Relaxed surfaces of GeCu6 (R-3)

Miller indices refer to the conventional cell with roughly a = 6.8 Å, c = 6.3 Å. A slab's termination, or an adsorbate's site, needn't be the most stable one. Unless it was free, the lattice is the bulk crystal's, which may come from another functional.

A (0001) slab (24 Cu and 4 Ge atoms), relaxed in r2SCAN:
28
Lattice="6.7744 0 0 3.3872 5.8668 0 0 0 20.4776" pbc="T T F"
Ge 0 0 6.961
Cu 2.411 0.858 7.138
Cu 4.826 1.659 7.138
Cu 7.251 2.512 7.107
Cu 2.925 3.35 7.138
Cu 5.324 4.198 7.107
Cu 7.748 5.023 7.107
Cu 3.865 0.564 9.192
Cu 6.306 1.375 9.201
Cu 1.943 2.237 9.192
Cu 4.353 3.065 9.192
Ge 6.774 3.911 9.173
Cu 9.205 4.774 9.201
Cu 4.812 5.585 9.201
Cu 5.35 0.282 11.276
Cu 0.956 1.093 11.276
Ge 3.387 1.956 11.304
Cu 5.808 2.802 11.286
Cu 8.218 3.629 11.286
Cu 3.855 4.492 11.276
Cu 6.297 5.303 11.286
Cu 7.237 2.517 13.34
Cu 5.336 4.208 13.34
Cu 7.751 5.008 13.34
Cu 2.414 0.843 13.37
Cu 4.837 1.669 13.37
Cu 2.911 3.355 13.37
Ge 0 0 13.517

A (0001) slab with H added as an adsorbate (24 Cu, 4 Ge and 1 H atoms), relaxed in r2SCAN with the first 14 atoms held:
29
Lattice="6.7744 0 0 3.3872 5.8668 0 0 0 20.4776" pbc="T T F"
Ge 0 0 5.711
Cu 2.411 0.858 5.888
Cu 4.826 1.659 5.888
Cu 7.251 2.512 5.857
Cu 2.925 3.35 5.888
Cu 5.324 4.198 5.857
Cu 7.748 5.023 5.857
Cu 3.865 0.564 7.942
Cu 1.943 2.237 7.942
Cu 4.353 3.065 7.942
Ge 6.774 3.911 7.923
Cu 6.306 1.375 7.951
Cu 9.205 4.774 7.951
Cu 4.812 5.585 7.951
Cu 5.347 0.301 10.048
Cu 0.974 1.086 10.048
Ge 3.387 1.956 9.987
Cu 3.84 4.48 10.048
Cu 5.794 2.802 10.051
Cu 8.225 3.617 10.051
Cu 6.304 5.315 10.051
Cu 7.206 2.518 12.084
Cu 5.352 4.234 12.084
Cu 7.765 4.982 12.084
Cu 2.413 0.855 12.18
Cu 4.828 1.662 12.18
Cu 2.921 3.35 12.18
Ge 0 0 12.26
H 3.387 1.956 13.089

A (0001) slab with H added as an adsorbate (24 Cu, 4 Ge and 1 H atoms), relaxed in r2SCAN with the first 14 atoms held:
29
Lattice="6.7744 0 0 3.3872 5.8668 0 0 0 20.4776" pbc="T T F"
Ge 0 0 5.711
Cu 2.411 0.858 5.888
Cu 4.826 1.659 5.888
Cu 7.251 2.512 5.857
Cu 2.925 3.35 5.888
Cu 5.324 4.198 5.857
Cu 7.748 5.023 5.857
Cu 3.865 0.564 7.942
Cu 1.943 2.237 7.942
Cu 4.353 3.065 7.942
Ge 6.774 3.911 7.923
Cu 6.306 1.375 7.951
Cu 9.205 4.774 7.951
Cu 4.812 5.585 7.951
Cu 5.352 0.284 10.041
Cu 0.988 1.09 10.042
Ge 3.386 1.95 10.03
Cu 3.856 4.49 10.009
Cu 6.296 5.292 10.028
Cu 5.793 2.775 10.057
Cu 8.196 3.651 10.054
Cu 7.222 2.521 12.089
Cu 2.879 3.391 12.09
Cu 5.318 4.178 12.078
Ge 0.039 0.01 12.223
Cu 2.397 0.849 12.173
Cu 4.82 1.67 12.189
Cu 7.729 5.024 12.158
H 3.788 0.56 13.056

A (0001) slab with H added as an adsorbate (24 Cu, 4 Ge and 1 H atoms), relaxed in r2SCAN with the first 14 atoms held:
29
Lattice="6.7744 0 0 3.3872 5.8668 0 0 0 20.4776" pbc="T T F"
Ge 0 0 5.711
Cu 2.411 0.858 5.888
Cu 4.826 1.659 5.888
Cu 7.251 2.512 5.857
Cu 2.925 3.35 5.888
Cu 5.324 4.198 5.857
Cu 7.748 5.023 5.857
Cu 3.865 0.564 7.942
Cu 1.943 2.237 7.942
Cu 4.353 3.065 7.942
Ge 6.774 3.911 7.923
Cu 6.306 1.375 7.951
Cu 9.205 4.774 7.951
Cu 4.812 5.585 7.951
Cu 5.339 0.277 10.034
Cu 0.969 1.082 10.046
Cu 5.815 2.81 10.048
Cu 8.214 3.644 10.044
Cu 3.876 4.485 10.041
Cu 6.297 5.298 10
Ge 3.371 1.937 10.057
Cu 4.842 1.723 12.104
Cu 7.258 2.501 12.09
Cu 2.909 3.37 12.108
Cu 5.348 4.228 12.147
Cu 7.743 5.02 12.142
Ge 6.723 0.014 12.227
Cu 2.412 0.845 12.193
H 6.362 5.325 13.065

A (0001) slab with S added as an adsorbate (24 Cu, 4 Ge and 1 S atoms), relaxed in r2SCAN with the first 14 atoms held:
29
Lattice="6.7744 0 0 3.3872 5.8668 0 0 0 20.4776" pbc="T T F"
Ge 0 0 5.711
Cu 2.411 0.858 5.888
Cu 4.826 1.659 5.888
Cu 7.251 2.512 5.857
Cu 2.925 3.35 5.888
Cu 5.324 4.198 5.857
Cu 7.748 5.023 5.857
Cu 3.865 0.564 7.942
Cu 1.943 2.237 7.942
Cu 4.353 3.065 7.942
Ge 6.774 3.911 7.923
Cu 6.306 1.375 7.951
Cu 9.205 4.774 7.951
Cu 4.812 5.585 7.951
Cu 5.329 0.275 10.047
Cu 0.961 1.114 10.047
Cu 5.824 2.799 10.026
Cu 8.213 3.644 10.026
Cu 3.872 4.478 10.047
Cu 6.287 5.29 10.026
Ge 3.387 1.956 10.06
Cu 2.444 0.83 12.107
Cu 4.834 1.701 12.107
Cu 2.884 3.335 12.107
Ge 0 0 12.191
Cu 7.265 2.431 12.16
Cu 5.247 4.226 12.16
Cu 7.811 5.076 12.16
S 6.774 3.911 13.727

A (0001) slab with S added as an adsorbate (24 Cu, 4 Ge and 1 S atoms), relaxed in r2SCAN with the first 14 atoms held:
29
Lattice="6.7744 0 0 3.3872 5.8668 0 0 0 20.4776" pbc="T T F"
Ge 0 0 5.711
Cu 2.411 0.858 5.888
Cu 4.826 1.659 5.888
Cu 7.251 2.512 5.857
Cu 2.925 3.35 5.888
Cu 5.324 4.198 5.857
Cu 7.748 5.023 5.857
Cu 3.865 0.564 7.942
Cu 1.943 2.237 7.942
Cu 4.353 3.065 7.942
Ge 6.774 3.911 7.923
Cu 6.306 1.375 7.951
Cu 9.205 4.774 7.951
Cu 4.812 5.585 7.951
Cu 5.337 0.316 10.031
Cu 0.993 1.087 10.031
Cu 5.814 2.79 10.043
Cu 8.226 3.64 10.043
Cu 3.832 4.464 10.031
Cu 6.284 5.304 10.043
Ge 3.387 1.956 10.053
Cu 7.248 2.532 12.079
Cu 5.343 4.191 12.079
Cu 7.732 5.011 12.079
Ge 0 0 12.16
Cu 2.353 0.8 12.224
Cu 4.905 1.638 12.224
Cu 2.904 3.429 12.224
S 3.387 1.956 13.803
